Relaxed structures from a DFT study of Si2H6 adsorbed on Ni/Si-terminated NiSi(111)

They can include metastable forms and reference structures, such as a clean host or a free molecule. Learned potentials proposed many of the starting structures, and made any amorphous part.

A slab (H6Ni42Si50), relaxed in rev-vdW-DF2 with the first 51 atoms held:
98
Lattice="12.2077 0 0 -3.6401 9.4845 0 0 0 25" pbc="T T F"
Si 10.925 0.632 6
Si 5.643 3.794 6
Si 0.36 6.955 6
Ni 10.224 2.833 6.214
Ni 4.942 5.995 6.214
Ni -0.341 9.156 6.214
Si 5.426 0.475 6.349
Si 0.144 3.637 6.349
Si 7.069 6.798 6.349
Si 1.746 1.488 6.425
Si 8.671 4.65 6.425
Si 3.389 7.811 6.425
Ni 3.874 2.291 6.56
Ni -1.409 5.453 6.56
Ni 5.516 8.614 6.56
Si 8.455 1.331 6.774
Si 3.172 4.492 6.774
Si -2.11 7.654 6.774
Ni 6.365 2.25 7.511
Ni 1.083 5.412 7.511
Ni 8.008 8.573 7.511
Ni -0.119 1.743 7.78
Ni 6.806 4.905 7.78
Ni 1.523 8.066 7.78
Si 9.998 2.662 8.517
Si 4.716 5.824 8.517
Si -0.567 8.985 8.517
Ni 2.372 1.702 8.731
Ni 9.297 4.863 8.731
Ni 4.015 8.025 8.731
Si 6.102 0.357 8.942
Si 4.499 2.505 8.866
Si 0.82 3.518 8.942
Si -0.783 5.667 8.866
Si 7.745 6.68 8.942
Si 6.142 8.828 8.866
Ni 8.229 1.16 9.077
Ni 2.947 4.321 9.077
Ni -2.336 7.483 9.077
Si 0.603 0.2 9.291
Si 7.528 3.361 9.291
Si 2.246 6.522 9.291
Ni 10.721 1.119 10.028
Ni 5.438 4.28 10.028
Ni 0.156 7.441 10.028
Ni 4.236 0.612 10.296
Ni -1.046 3.773 10.296
Ni 5.879 6.934 10.296
Si 2.147 1.531 11.033
Si 9.072 4.692 11.033
Si 3.789 7.854 11.033
Ni 6.719 0.561 11.244
Ni 1.441 3.722 11.235
Ni 8.347 6.886 11.246
Si 8.856 1.35 11.411
Si 3.582 4.516 11.43
Si -1.712 7.658 11.415
Si 5.154 2.372 11.461
Si -0.117 5.531 11.498
Si 6.806 8.71 11.453
Ni 0.378 0.004 11.579
Ni 7.293 3.182 11.582
Ni 2.027 6.329 11.583
Si -0.315 2.227 11.791
Si 6.603 5.385 11.775
Si 1.317 8.542 11.797
Ni 9.765 3.136 12.546
Ni -0.8 9.452 12.531
Ni 4.5 6.295 12.604
Ni 4.925 8.942 12.817
Ni 3.288 2.612 12.863
Ni -2.019 5.781 12.863
Si 6.548 0.226 13.643
Si 1.27 3.441 13.643
Si 8.154 6.643 13.631
Ni 5.714 2.466 13.679
Ni 0.439 5.674 13.725
Ni 7.361 8.833 13.681
Si 0.931 0.026 13.937
Si 7.85 3.036 13.892
Si 9.528 1.194 14.037
Ni -0.493 1.853 13.981
Si 4.247 4.385 14.016
Ni 6.486 4.967 14.008
Si 2.576 6.378 13.957
Si -1.077 7.56 14.036
Ni 1.126 8.169 13.989
Si 4.182 0.883 14.233
Si -1.1 4.068 14.222
Si 5.751 7.297 14.291
H 5.363 7.376 15.744
Si 7.742 5.033 15.947
H 9.003 4.175 16.001
H 8.249 6.393 16.367
H 5.894 2.797 17.16
H 4.945 5.02 17.447
Si 6.2 4.214 17.525
H 6.728 4.264 18.924

A slab (H6Ni42Si50), relaxed in rev-vdW-DF2 with the first 51 atoms held:
98
Lattice="12.2077 0 0 -3.6401 9.4845 0 0 0 25" pbc="T T F"
Si 10.925 0.632 6
Si 5.643 3.794 6
Si 0.36 6.955 6
Ni 10.224 2.833 6.214
Ni 4.942 5.995 6.214
Ni -0.341 9.156 6.214
Si 5.426 0.475 6.349
Si 0.144 3.637 6.349
Si 7.069 6.798 6.349
Si 1.746 1.488 6.425
Si 8.671 4.65 6.425
Si 3.389 7.811 6.425
Ni 3.874 2.291 6.56
Ni -1.409 5.453 6.56
Ni 5.516 8.614 6.56
Si 8.455 1.331 6.774
Si 3.172 4.492 6.774
Si -2.11 7.654 6.774
Ni 6.365 2.25 7.511
Ni 1.083 5.412 7.511
Ni 8.008 8.573 7.511
Ni -0.119 1.743 7.78
Ni 6.806 4.905 7.78
Ni 1.523 8.066 7.78
Si 9.998 2.662 8.517
Si 4.716 5.824 8.517
Si -0.567 8.985 8.517
Ni 2.372 1.702 8.731
Ni 9.297 4.863 8.731
Ni 4.015 8.025 8.731
Si 6.102 0.357 8.942
Si 4.499 2.505 8.866
Si 0.82 3.518 8.942
Si -0.783 5.667 8.866
Si 7.745 6.68 8.942
Si 6.142 8.828 8.866
Ni 8.229 1.16 9.077
Ni 2.947 4.321 9.077
Ni -2.336 7.483 9.077
Si 0.603 0.2 9.291
Si 7.528 3.361 9.291
Si 2.246 6.522 9.291
Ni 10.721 1.119 10.028
Ni 5.438 4.28 10.028
Ni 0.156 7.441 10.028
Ni 4.236 0.612 10.296
Ni -1.046 3.773 10.296
Ni 5.879 6.934 10.296
Si 2.147 1.531 11.033
Si 9.072 4.692 11.033
Si 3.789 7.854 11.033
Ni 6.722 0.55 11.203
Ni 1.445 3.719 11.22
Ni 8.354 6.872 11.234
Si 8.853 1.354 11.391
Si 3.583 4.497 11.391
Si -1.712 7.653 11.407
Si -0.111 5.524 11.493
Si 6.809 8.701 11.471
Ni 0.379 0.001 11.579
Si 5.175 2.339 11.565
Ni 7.284 3.155 11.581
Ni 2.028 6.323 11.576
Si -0.301 2.224 11.79
Si 6.597 5.379 11.835
Si 1.324 8.544 11.789
Ni 9.796 3.141 12.497
Ni -0.801 9.45 12.499
Ni 4.477 6.304 12.585
Ni 4.908 8.985 12.822
Ni 3.288 2.591 12.88
Ni -2.001 5.777 12.862
Si 6.512 0.295 13.592
Si 1.257 3.468 13.622
Si 8.208 6.657 13.617
Ni 0.423 5.706 13.726
Ni 7.374 8.886 13.702
Si 7.92 3.282 13.844
Si 0.955 0.071 13.946
Ni 5.705 2.557 13.932
Si 4.07 4.443 13.938
Si 9.494 1.278 14.027
Ni -0.497 1.881 13.986
Si 2.536 6.446 13.954
Si -1.087 7.591 14.039
Ni 1.119 8.226 13.994
Ni 6.381 5.1 14.137
Si 5.816 7.364 14.167
Si 4.049 0.881 14.295
Si -1.101 4.078 14.256
H 5.583 2.229 15.493
H 6.365 5.398 15.704
Si 5.871 3.802 16.017
H 2.761 3.382 16.727
H 7.04 3.452 16.891
H 3.561 5.636 17.242
Si 3.903 4.181 17.269
H 4.15 3.764 18.684

A slab (H6Ni42Si50), relaxed in rev-vdW-DF2 with the first 51 atoms held:
98
Lattice="12.2077 0 0 -3.6401 9.4845 0 0 0 25" pbc="T T F"
Si 10.925 0.632 6
Si 5.643 3.794 6
Si 0.36 6.955 6
Ni 10.224 2.833 6.214
Ni 4.942 5.995 6.214
Ni -0.341 9.156 6.214
Si 5.426 0.475 6.349
Si 0.144 3.637 6.349
Si 7.069 6.798 6.349
Si 1.746 1.488 6.425
Si 8.671 4.65 6.425
Si 3.389 7.811 6.425
Ni 3.874 2.291 6.56
Ni -1.409 5.453 6.56
Ni 5.516 8.614 6.56
Si 8.455 1.331 6.774
Si 3.172 4.492 6.774
Si -2.11 7.654 6.774
Ni 6.365 2.25 7.511
Ni 1.083 5.412 7.511
Ni 8.008 8.573 7.511
Ni -0.119 1.743 7.78
Ni 6.806 4.905 7.78
Ni 1.523 8.066 7.78
Si 9.998 2.662 8.517
Si 4.716 5.824 8.517
Si -0.567 8.985 8.517
Ni 2.372 1.702 8.731
Ni 9.297 4.863 8.731
Ni 4.015 8.025 8.731
Si 6.102 0.357 8.942
Si 4.499 2.505 8.866
Si 0.82 3.518 8.942
Si -0.783 5.667 8.866
Si 7.745 6.68 8.942
Si 6.142 8.828 8.866
Ni 8.229 1.16 9.077
Ni 2.947 4.321 9.077
Ni -2.336 7.483 9.077
Si 0.603 0.2 9.291
Si 7.528 3.361 9.291
Si 2.246 6.522 9.291
Ni 10.721 1.119 10.028
Ni 5.438 4.28 10.028
Ni 0.156 7.441 10.028
Ni 4.236 0.612 10.296
Ni -1.046 3.773 10.296
Ni 5.879 6.934 10.296
Si 2.147 1.531 11.033
Si 9.072 4.692 11.033
Si 3.789 7.854 11.033
Ni 1.432 3.721 11.246
Ni 8.372 6.88 11.241
Ni 6.698 0.558 11.273
Si 8.852 1.332 11.422
Si 5.17 2.382 11.45
Si 3.576 4.508 11.409
Si -1.701 7.684 11.409
Si -0.133 5.535 11.455
Ni 2.017 6.314 11.545
Si 6.805 8.69 11.496
Ni 0.381 0.005 11.581
Ni 7.308 3.163 11.575
Si -0.325 2.221 11.798
Si 6.612 5.385 11.791
Si 1.318 8.528 11.799
Ni 9.765 3.133 12.539
Ni 4.494 6.3 12.533
Ni -0.794 9.469 12.582
Ni 3.29 2.621 12.809
Ni -1.987 5.792 12.883
Ni 4.907 8.938 12.876
Si 1.285 3.39 13.645
Ni 0.484 5.628 13.635
Si 8.185 6.596 13.643
Si 6.492 0.278 13.667
Ni 5.721 2.511 13.664
Ni 7.364 8.839 13.719
Si 0.929 0.079 13.949
Si 7.848 3.184 13.934
Si 2.6 6.374 13.86
Si 9.485 1.235 14.043
Ni -0.522 1.861 13.995
Si 4.223 4.375 14.015
Ni 6.423 5.014 13.982
Si -1.092 7.598 14.008
Ni 1.105 8.165 14.044
Si -1.073 4.067 14.211
Si 5.839 7.226 14.237
Si 4.117 0.975 14.294
H 3.688 1.151 15.727
Si 0.43 7.688 16.251
H 3.583 7.334 16.509
H 0.152 6.265 16.642
H 6.534 0.162 16.766
H -0.604 8.533 16.938
Si 2.553 8.234 17.128
H 2.628 8.083 18.617

A slab (H6Ni42Si50), relaxed in rev-vdW-DF2 with the first 51 atoms held:
98
Lattice="12.2077 0 0 -3.6401 9.4845 0 0 0 25" pbc="T T F"
Si 10.925 0.632 6
Si 5.643 3.794 6
Si 0.36 6.955 6
Ni 10.224 2.833 6.214
Ni 4.942 5.995 6.214
Ni -0.341 9.156 6.214
Si 5.426 0.475 6.349
Si 0.144 3.637 6.349
Si 7.069 6.798 6.349
Si 1.746 1.488 6.425
Si 8.671 4.65 6.425
Si 3.389 7.811 6.425
Ni 3.874 2.291 6.56
Ni -1.409 5.453 6.56
Ni 5.516 8.614 6.56
Si 8.455 1.331 6.774
Si 3.172 4.492 6.774
Si -2.11 7.654 6.774
Ni 6.365 2.25 7.511
Ni 1.083 5.412 7.511
Ni 8.008 8.573 7.511
Ni -0.119 1.743 7.78
Ni 6.806 4.905 7.78
Ni 1.523 8.066 7.78
Si 9.998 2.662 8.517
Si 4.716 5.824 8.517
Si -0.567 8.985 8.517
Ni 2.372 1.702 8.731
Ni 9.297 4.863 8.731
Ni 4.015 8.025 8.731
Si 6.102 0.357 8.942
Si 4.499 2.505 8.866
Si 0.82 3.518 8.942
Si -0.783 5.667 8.866
Si 7.745 6.68 8.942
Si 6.142 8.828 8.866
Ni 8.229 1.16 9.077
Ni 2.947 4.321 9.077
Ni -2.336 7.483 9.077
Si 0.603 0.2 9.291
Si 7.528 3.361 9.291
Si 2.246 6.522 9.291
Ni 10.721 1.119 10.028
Ni 5.438 4.28 10.028
Ni 0.156 7.441 10.028
Ni 4.236 0.612 10.296
Ni -1.046 3.773 10.296
Ni 5.879 6.934 10.296
Si 2.147 1.531 11.033
Si 9.072 4.692 11.033
Si 3.789 7.854 11.033
Ni 6.718 0.562 11.245
Ni 1.441 3.716 11.226
Ni 8.367 6.877 11.227
Si 8.86 1.342 11.416
Si 3.578 4.508 11.413
Si -1.703 7.661 11.42
Si 5.171 2.377 11.471
Si -0.113 5.526 11.488
Si 6.815 8.686 11.485
Ni 0.381 0.003 11.569
Ni 7.308 3.166 11.577
Ni 2.024 6.324 11.572
Si -0.319 2.224 11.795
Si 6.608 5.388 11.796
Si 1.331 8.542 11.785
Ni 9.767 3.137 12.541
Ni 4.485 6.299 12.546
Ni -0.809 9.459 12.553
Ni 3.288 2.62 12.84
Ni -1.996 5.773 12.862
Ni 4.936 8.934 12.857
Si 1.274 3.445 13.629
Si 8.202 6.621 13.635
Si 6.566 0.266 13.654
Ni 5.731 2.514 13.704
Ni 0.444 5.68 13.714
Ni 7.362 8.85 13.713
Si 0.926 0.05 13.93
Si 7.864 3.203 13.937
Si 2.576 6.361 13.933
Si 9.5 1.243 14.034
Ni -0.503 1.866 13.988
Si 4.222 4.396 14.032
Ni 6.431 5.022 13.988
Si -1.064 7.554 14.031
Ni 1.14 8.181 13.977
Si 4.204 0.91 14.17
Si -1.084 4.069 14.242
Si 5.845 7.227 14.24
H 2.95 1.035 15.809
H 8.403 8.429 16.898
H 1.28 2.273 17.111
Si 2.202 1.1 17.154
H -1.618 7.418 17.271
Si -2.516 8.555 17.638
H 3.29 1.358 18.148
H -2.784 8.502 19.108

A slab (H6Ni42Si50), relaxed in rev-vdW-DF2 with the first 51 atoms held:
98
Lattice="12.2077 0 0 -3.6401 9.4845 0 0 0 25" pbc="T T F"
Si 10.925 0.632 6
Si 5.643 3.794 6
Si 0.36 6.955 6
Ni 10.224 2.833 6.214
Ni 4.942 5.995 6.214
Ni -0.341 9.156 6.214
Si 5.426 0.475 6.349
Si 0.144 3.637 6.349
Si 7.069 6.798 6.349
Si 1.746 1.488 6.425
Si 8.671 4.65 6.425
Si 3.389 7.811 6.425
Ni 3.874 2.291 6.56
Ni -1.409 5.453 6.56
Ni 5.516 8.614 6.56
Si 8.455 1.331 6.774
Si 3.172 4.492 6.774
Si -2.11 7.654 6.774
Ni 6.365 2.25 7.511
Ni 1.083 5.412 7.511
Ni 8.008 8.573 7.511
Ni -0.119 1.743 7.78
Ni 6.806 4.905 7.78
Ni 1.523 8.066 7.78
Si 9.998 2.662 8.517
Si 4.716 5.824 8.517
Si -0.567 8.985 8.517
Ni 2.372 1.702 8.731
Ni 9.297 4.863 8.731
Ni 4.015 8.025 8.731
Si 6.102 0.357 8.942
Si 4.499 2.505 8.866
Si 0.82 3.518 8.942
Si -0.783 5.667 8.866
Si 7.745 6.68 8.942
Si 6.142 8.828 8.866
Ni 8.229 1.16 9.077
Ni 2.947 4.321 9.077
Ni -2.336 7.483 9.077
Si 0.603 0.2 9.291
Si 7.528 3.361 9.291
Si 2.246 6.522 9.291
Ni 10.721 1.119 10.028
Ni 5.438 4.28 10.028
Ni 0.156 7.441 10.028
Ni 4.236 0.612 10.296
Ni -1.046 3.773 10.296
Ni 5.879 6.934 10.296
Si 2.147 1.531 11.033
Si 9.072 4.692 11.033
Si 3.789 7.854 11.033
Ni 6.719 0.561 11.244
Ni 1.441 3.722 11.235
Ni 8.347 6.886 11.246
Si 8.856 1.349 11.411
Si 3.582 4.516 11.43
Si -1.712 7.658 11.415
Si 5.155 2.372 11.461
Si -0.117 5.531 11.498
Si 6.806 8.71 11.453
Ni 0.378 0.004 11.579
Ni 7.294 3.182 11.582
Ni 2.027 6.329 11.583
Si -0.315 2.227 11.791
Si 6.603 5.385 11.775
Si 1.317 8.542 11.797
Ni 9.765 3.136 12.546
Ni -0.8 9.452 12.531
Ni 4.5 6.295 12.604
Ni 4.925 8.942 12.817
Ni 3.288 2.612 12.863
Ni -2.018 5.781 12.863
Si 6.548 0.226 13.643
Si 1.27 3.441 13.643
Si 8.155 6.643 13.631
Ni 5.714 2.466 13.679
Ni 0.439 5.674 13.725
Ni 7.362 8.833 13.681
Si 0.931 0.026 13.937
Si 7.85 3.036 13.892
Si 9.528 1.194 14.037
Ni -0.493 1.853 13.981
Si 4.248 4.385 14.017
Ni 6.486 4.967 14.008
Si 2.576 6.378 13.957
Si -1.077 7.56 14.036
Ni 1.126 8.169 13.989
Si 4.182 0.883 14.233
Si -1.1 4.068 14.222
Si 5.751 7.297 14.291
H 5.363 7.375 15.744
Si 7.745 5.034 15.945
H 9.008 4.177 15.999
H 8.251 6.394 16.366
H 5.904 2.793 17.161
Si 6.208 4.211 17.526
H 4.951 5.015 17.451
H 6.739 4.261 18.925
